Relaxed structures from a DFT study of an O vacancy near the interface of amorphous Al2O3 on amorphous InGaZnO4

They can include metastable forms and reference structures, such as a clean host or a free molecule. Learned potentials proposed many of the starting structures, and made any amorphous part.

A reaction's end (Al52Ga20H2In20O157Zn20, charge +2), relaxed in HSE06:
271
Lattice="11 0 0 0 11 0 0 0 25.6374" pbc="T T T"
O 7.57 9.461 0.207
O 0.262 9.891 0.203
Ga 8.312 3.743 0.29
In 2.594 3.953 0.486
O 5.691 7.191 0.633
Zn 6.923 0.231 0.651
Zn 3.538 0.552 0.658
In 9.401 9.069 1.032
Ga 5.689 5.306 1.052
O 8.985 5.317 1.062
In 10.955 6.121 1.127
In 3.576 7.516 1.052
O 1.395 7.701 1.105
O 5.827 3.217 1.155
O 3.84 5.393 1.297
O 3.069 2.208 1.643
O 9.092 2.674 1.6
Zn 0.007 2.884 1.6
O 3.33 9.83 1.595
O 0.391 0.945 1.705
Zn 1.45 9.642 1.799
O 0.927 4.483 2.177
O 5.829 0.298 2.339
O 9.663 7.532 2.506
O 8.79 10.567 2.464
Ga 5.793 2.122 2.558
O 6.381 5.575 2.839
Zn 8.444 5.806 2.904
Ga 10.357 0.293 3.057
O 4.274 7.716 3.07
Ga 2.853 2.03 3.439
Zn 8.854 2.869 3.496
O 0.409 9.732 3.478
In 4.245 9.895 3.475
O 1.068 6.718 3.744
O 7.145 2.097 3.826
O 4.605 2.689 3.892
Zn 4.986 4.696 3.942
Ga 10.748 7.984 3.933
Ga 1.363 4.879 3.968
In 7.351 10.925 4.101
O 2.921 0.386 4.208
O 9.325 4.558 4.243
In 6.002 7.349 4.25
O 1.638 3.024 4.338
Zn 2.882 7.134 4.282
O 5.996 9.409 4.435
O 10.109 1.458 4.466
O 3.223 5.194 4.596
O 7.879 6.915 4.967
Zn 1.579 10.197 5.037
O 2.955 8.857 5.139
Ga 5.772 2.455 5.477
O 6.177 4.277 5.519
O 8.708 10.079 5.47
Zn 0.171 2.939 5.639
O 10.609 8.145 5.731
O 0.889 4.914 5.934
In 8.263 5.031 5.916
O 6.638 0.938 5.97
O 5.059 6.888 6.115
In 9.744 0.537 6.437
In 2.834 4.097 6.419
In 8.612 8.239 6.497
O 4.232 2.418 6.629
Zn 0.287 6.578 6.684
O 0.767 10.753 6.726
In 3.89 8.357 6.92
Zn 2.857 0.979 7.047
O 9.813 2.59 7.048
O 1.585 2.513 7.144
Zn 5.678 5.42 7.305
O 9.382 6.354 7.329
O 4.194 10.459 7.304
O 1.72 7.75 7.617
In 6.426 10.867 7.688
O 7.478 4.418 7.757
O 7.094 8.862 7.814
Ga 0.808 9.354 7.928
O 4.05 4.556 8.104
O 8.495 0.451 8.165
In 8.133 2.569 8.509
Ga 4.487 2.726 8.578
O 6.14 1.898 8.73
In 0.276 2.98 8.707
O 10.172 9.147 8.789
Zn 8.572 5.561 8.949
O 4.215 8.381 9.024
O 3.368 1.221 9.165
O 5.993 6.163 9.209
Ga 3.93 10.294 9.192
O 2.012 9.833 9.339
O 9.511 3.847 9.6
Zn 2.283 7.725 9.56
In 6.313 8.183 9.626
O 10.974 1.208 9.755
O 5.736 10.408 9.823
O 1.661 3.851 9.973
In 9.409 10.928 10.01
Zn 1.688 0.529 10.177
Ga 4.687 5.313 10.155
O 8.379 7.042 10.249
Ga 10 7.959 10.243
O 4.546 3.457 10.404
O 0.556 7.06 10.462
O 8.177 1.54 10.622
Zn 6.227 1.275 10.65
O 3.216 6.423 10.682
Ga 2.887 2.986 11.119
In 1.323 5.391 11.412
O 9.736 9.393 11.449
In 9.354 2.977 11.594
O 2.205 1.428 11.779
O 5.427 5.921 11.923
Zn 7.581 6.134 11.876
Ga 4.193 7.513 11.941
O 5.871 8.451 11.922
O 3.382 9.343 11.906
O 5.372 1.191 12.346
O 10.841 4.249 12.306
O 8.029 4.371 12.415
Zn 5.056 10.312 12.442
O 2.735 4.213 12.481
O 10.189 1.379 12.862
Ga 1.021 1.286 13.156
Zn 4.324 4.873 13.174
O 8.317 7.567 13.226
Ga 9.738 8.833 13.225
Ga 2.238 9.034 13.349
O 3.195 7.284 13.473
O 0.483 8.143 13.606
Ga 6.658 8.198 13.668
O 1.504 10.707 13.936
Ga 5.826 1.964 13.963
Al 0.061 4.061 14.018
O 7.649 2.18 14.102
O 5.785 3.94 14.145
Al 7.819 3.989 14.116
O 6.448 9.963 14.091
O 1.062 2.647 14.394
O 0.993 5.485 14.419
O 9.447 9.924 14.672
In 9.29 1.078 14.779
O 9.52 3.836 14.865
Al 0.586 7.086 15.04
H 4.941 1.402 15.112
O 7.483 5.46 15.136
O 5.642 7.33 15.108
O 3.12 9.161 15.085
H 3.364 2.865 15.172
O 3.902 5.575 15.216
Al 3.686 7.439 15.268
Al 5.687 5.33 15.39
Al 2 10.398 15.67
Al 2.163 5.102 15.817
Al 6.942 10.057 15.754
O 2.99 3.368 15.9
O 10.042 7.319 15.88
O 2.002 6.923 16.143
Al 1.196 2.412 16.2
Al 8.459 6.512 16.246
O 7.867 8.475 16.233
O 2.227 0.996 16.3
Al 9.754 9.088 16.294
O 0.507 9.627 16.341
O 8.014 0.254 16.357
O 10.453 1.848 16.421
O 0.667 4.177 16.555
Al 9.757 3.542 16.728
O 5.564 9.643 16.747
O 5.591 4.369 16.949
Al 6.204 7.952 17.04
O 7.95 2.853 17.222
Al 4.026 3.724 17.346
O 8.989 5.106 17.253
O 4.186 7.626 17.297
O 6.969 6.392 17.43
Al 7.257 4.442 17.634
O 2.744 10.145 17.633
O 2.776 5.007 17.736
Al 7.821 1.205 17.829
Al 4.23 9.341 17.837
O 4.193 2.205 18.113
O 1.486 2.455 18.121
Al 2.734 6.832 18.136
Al 1.001 9.565 18.052
Al 2.623 1.024 18.17
O 10.095 9.095 18.364
Al 1.079 4.229 18.483
O 6.389 0.526 18.623
O 10.254 3.426 18.575
O 1.392 7.947 18.552
O 9.266 0.833 18.807
Al 10.841 1.749 18.817
O 0.177 5.718 18.808
O 6.67 8.431 18.756
O 0.828 0.135 18.856
Al 9.474 5.016 19.214
Al 7.277 6.79 19.249
Al 10.743 7.389 19.237
O 9.013 6.83 19.343
O 7.493 4.744 19.372
Al 5.098 1.51 19.524
O 4.522 9.333 19.613
Al 9.456 10.27 19.616
O 3.351 0.793 19.847
O 3.458 6.675 19.791
Al 6.344 9.941 19.807
O 1.884 4.189 20.222
O 5.952 6.355 20.36
O 0.456 1.844 20.522
O 6.007 2.786 20.466
O 7.976 10.125 20.473
Al 4.829 7.725 20.674
Al 0.964 0.116 20.753
Al 6.165 4.6 20.815
O 2.07 9.706 20.844
O 5.561 0.339 20.892
O 9.796 4.701 20.937
Al 2.939 5.443 20.946
O 0.118 7.454 20.956
O 10.429 10.284 21.045
Al 3.753 10.413 20.959
Al 1.327 3.011 21.438
O 6.171 8.77 21.426
O 4.352 4.542 21.587
Al 6.605 1.645 21.837
Al 0.064 5.769 21.803
Al 1.662 8.126 21.751
O 3.615 8.172 21.955
O 1.838 6.24 22.068
Al 7.568 9.596 22.12
O 8.268 2.33 22.242
O 7.199 4.843 22.308
Al 8.882 4.189 22.386
O 0.991 0.367 22.547
O 2.691 2.412 22.462
O 0.48 3.982 22.61
O 3.852 10.893 22.749
Al 4.127 3.357 22.898
Al 10.582 10.179 22.864
O 6.979 0.085 22.988
O 9.036 9.049 22.968
O 5.6 2.393 23.117
O 9.796 5.93 23.072
O 0.736 8.778 23.248
Al 2.454 0.82 23.294
O 5.028 6.407 23.595
Al 4.151 7.876 23.6
Al 6.583 5.744 23.714
Al 5.342 10.812 23.724
Al 9.28 7.443 23.756
Al 8.716 1.722 23.862
O 9.983 0.504 24.16
O 9.331 3.535 24.176
O 7.582 7.149 24.182
O 5.366 9.1 24.206
Al 0.121 3.914 24.303
O 4.048 3.463 24.664
O 2.834 8.037 24.735
O 2.14 0.524 24.954
Al 5.71 2.637 25.006
Al 1.043 8.369 24.993
O 6.7 4.602 25.101
O 5.197 0.796 25.208
O 7.507 1.957 25.162
O 1.011 5.115 25.203
O 10.261 7.646 25.221
Al 6.555 8.21 25.176
O 0.569 2.55 25.311
Al 0.427 0.724 25.471

A reaction's end (Al52Ga20H2In20O157Zn20, charge +2), relaxed in HSE06:
271
Lattice="11 0 0 0 11 0 0 0 25.6374" pbc="T T T"
O 7.561 9.459 0.201
O 0.257 9.893 0.195
Ga 8.317 3.729 0.276
In 2.586 3.94 0.484
O 5.685 7.196 0.643
Zn 6.926 0.227 0.666
Zn 3.543 0.551 0.656
Ga 5.688 5.304 1.041
O 8.981 5.308 1.042
In 9.393 9.069 1.008
In 10.947 6.117 1.096
In 3.57 7.496 1.066
O 1.394 7.703 1.108
O 5.818 3.218 1.15
O 3.838 5.38 1.301
O 9.095 2.67 1.602
Zn 0.008 2.886 1.603
O 0.384 0.943 1.7
O 3.07 2.185 1.67
O 3.291 9.896 1.688
Zn 1.421 9.639 1.792
O 0.923 4.497 2.154
O 5.819 0.296 2.362
O 8.756 10.574 2.437
Ga 5.768 2.124 2.549
O 9.638 7.524 2.477
O 6.372 5.584 2.833
Zn 8.424 5.797 2.873
Ga 10.32 0.304 3.031
O 4.258 7.722 3.08
Ga 2.844 2.03 3.463
Zn 8.843 2.886 3.491
O 0.362 9.727 3.457
In 4.188 9.9 3.55
O 1.054 6.715 3.744
O 7.125 2.124 3.817
O 4.594 2.693 3.893
Zn 4.974 4.703 3.929
Ga 10.709 7.961 3.906
Ga 1.338 4.877 3.956
In 7.321 10.924 4.082
O 9.315 4.579 4.228
O 1.575 3.02 4.275
Zn 2.871 7.116 4.285
In 5.988 7.359 4.26
O 2.896 0.457 4.447
O 10.069 1.452 4.449
O 5.947 9.426 4.485
O 3.204 5.177 4.582
O 7.864 6.938 4.97
O 2.914 8.861 5.126
Zn 1.446 10.098 5.058
O 8.672 10.061 5.444
Ga 5.83 2.489 5.452
O 6.19 4.315 5.503
Zn 0.179 2.9 5.622
O 10.601 8.139 5.701
O 0.884 4.904 5.939
In 8.26 5.055 5.909
O 6.685 0.961 5.961
O 5.02 6.891 6.116
In 9.685 0.532 6.414
In 2.827 4.108 6.426
Zn 2.975 0.96 6.547
In 8.612 8.241 6.499
O 4.283 2.442 6.589
Zn 0.294 6.586 6.675
O 0.657 10.718 6.71
In 3.866 8.377 6.916
O 9.821 2.581 7.034
O 1.635 2.434 7.059
Zn 5.659 5.428 7.328
O 9.391 6.363 7.321
O 4.189 10.501 7.258
O 1.706 7.781 7.608
In 6.434 10.868 7.661
O 7.481 4.44 7.757
O 7.088 8.862 7.81
Ga 0.777 9.376 7.954
O 4.034 4.54 8.082
O 8.489 0.459 8.174
In 8.131 2.581 8.501
Ga 4.466 2.713 8.549
In 0.307 2.911 8.638
O 6.14 1.907 8.682
O 10.142 9.147 8.81
Zn 8.61 5.554 8.946
O 4.198 8.446 9.001
Ga 3.908 10.377 9.142
O 5.961 6.178 9.229
O 3.42 1.263 9.301
O 1.999 9.862 9.328
O 9.537 3.823 9.573
Zn 2.3 7.759 9.554
In 6.282 8.2 9.616
O 10.947 1.219 9.796
O 5.733 10.423 9.789
O 1.676 3.805 9.895
In 9.387 10.921 10.028
Zn 1.677 0.541 10.181
Ga 4.718 5.313 10.245
O 8.386 7.007 10.263
Ga 9.988 7.951 10.26
O 4.591 3.461 10.396
O 0.56 7.063 10.42
Zn 6.194 1.245 10.572
O 8.144 1.534 10.644
O 3.232 6.453 10.671
Ga 2.914 2.943 11.059
In 1.313 5.361 11.302
O 9.736 9.383 11.469
In 9.398 2.958 11.56
O 2.2 1.423 11.786
Zn 7.565 6.112 11.886
Ga 4.197 7.529 11.947
O 5.881 8.465 11.912
O 3.388 9.35 11.936
O 5.41 5.924 11.984
O 5.344 1.194 12.328
O 10.832 4.28 12.28
O 2.709 4.221 12.373
O 8.025 4.328 12.418
Zn 5.059 10.289 12.495
O 10.17 1.366 12.871
Ga 1.02 1.274 13.157
O 8.322 7.559 13.23
Zn 4.118 4.997 13.29
Ga 9.752 8.823 13.25
Ga 2.232 9.024 13.365
O 3.221 7.271 13.489
Ga 5.957 2.24 13.623
O 0.495 8.124 13.62
Ga 6.665 8.195 13.665
O 1.488 10.694 13.941
Al 0.136 4.077 13.981
O 5.685 3.969 14.097
Al 7.979 4.038 14.146
O 6.455 9.976 14.088
O 7.661 2.245 14.194
O 1.047 2.635 14.363
O 1.065 5.478 14.42
O 9.455 9.915 14.699
In 9.363 1.09 14.834
O 9.608 3.875 14.866
H 4.926 1.177 15.116
H 4.426 1.756 15.147
O 7.497 5.454 15.122
Al 0.62 7.056 15.055
O 5.677 7.355 15.11
O 3.147 9.18 15.075
O 3.943 5.625 15.248
Al 3.703 7.462 15.3
Al 5.705 5.316 15.396
Al 7.007 10.036 15.745
Al 2.01 10.401 15.674
O 2.967 3.417 15.882
Al 2.213 5.069 15.862
O 10.065 7.298 15.88
Al 1.369 2.488 16.157
O 2.033 6.93 16.156
O 7.9 8.467 16.244
O 8.023 0.28 16.339
O 2.266 0.982 16.305
Al 8.475 6.509 16.261
Al 9.796 9.062 16.318
O 0.538 9.61 16.349
O 10.538 1.872 16.436
O 0.665 4.218 16.587
Al 9.852 3.568 16.745
O 5.602 9.66 16.733
O 5.612 4.335 16.924
Al 6.216 7.952 17.034
O 7.988 2.849 17.223
Al 4.001 3.689 17.258
O 8.998 5.101 17.253
O 4.218 7.647 17.301
O 6.972 6.385 17.417
Al 7.268 4.417 17.635
O 2.776 10.137 17.643
Al 7.848 1.21 17.83
O 2.805 5.041 17.798
Al 4.274 9.361 17.843
O 4.231 2.187 18.081
O 1.531 2.47 18.129
Al 1.042 9.562 18.059
Al 2.656 1.038 18.16
Al 2.766 6.841 18.155
O 10.112 9.09 18.355
Al 1.123 4.246 18.49
O 6.417 0.525 18.627
O 10.278 3.431 18.59
O 1.411 7.945 18.57
O 0.852 0.132 18.849
O 9.298 0.827 18.788
Al 10.882 1.751 18.769
O 0.188 5.719 18.833
O 6.681 8.432 18.752
Al 9.492 5.014 19.214
Al 7.286 6.784 19.242
Al 10.757 7.389 19.242
O 9.022 6.833 19.334
O 7.496 4.748 19.37
Al 5.117 1.52 19.51
O 4.55 9.348 19.622
Al 9.48 10.274 19.607
O 3.376 0.807 19.846
O 3.481 6.708 19.82
Al 6.368 9.947 19.809
O 1.898 4.202 20.242
O 5.972 6.368 20.373
O 0.472 1.844 20.504
O 6.013 2.796 20.466
O 8.001 10.128 20.471
Al 0.978 0.125 20.743
Al 4.847 7.738 20.687
Al 6.174 4.608 20.811
O 2.09 9.718 20.846
O 5.586 0.351 20.894
O 9.796 4.71 20.941
Al 2.956 5.455 20.953
O 0.124 7.461 20.965
O 10.45 10.28 21.039
Al 3.772 10.431 20.957
Al 1.334 3.009 21.43
O 6.191 8.783 21.436
O 4.368 4.554 21.602
Al 1.679 8.131 21.745
Al 6.611 1.657 21.828
Al 0.076 5.769 21.799
O 3.629 8.186 21.97
O 1.849 6.25 22.076
Al 7.59 9.607 22.119
O 8.273 2.335 22.238
O 7.206 4.844 22.312
Al 8.889 4.188 22.384
O 0.998 0.374 22.545
O 2.697 2.414 22.462
O 0.483 3.976 22.604
O 3.869 10.906 22.75
Al 4.131 3.357 22.897
Al 10.6 10.18 22.855
O 7.005 0.096 22.998
O 9.053 9.051 22.971
O 5.604 2.389 23.121
O 9.81 5.925 23.079
O 0.757 8.786 23.248
Al 2.463 0.822 23.291
O 5.038 6.424 23.622
Al 4.157 7.891 23.611
Al 6.588 5.745 23.711
Al 9.286 7.44 23.747
Al 5.36 10.823 23.722
Al 8.708 1.707 23.851
O 9.991 0.509 24.159
O 9.338 3.526 24.176
O 7.591 7.147 24.186
O 5.371 9.114 24.212
Al 0.127 3.914 24.294
O 4.045 3.454 24.667
O 2.85 8.062 24.762
O 2.146 0.519 24.954
Al 5.713 2.638 25.004
Al 1.051 8.375 24.988
O 6.696 4.599 25.097
O 5.205 0.794 25.219
O 7.51 1.958 25.164
O 1.02 5.12 25.186
O 10.27 7.646 25.212
Al 6.55 8.204 25.171
O 0.591 2.558 25.316
Al 0.431 0.729 25.462
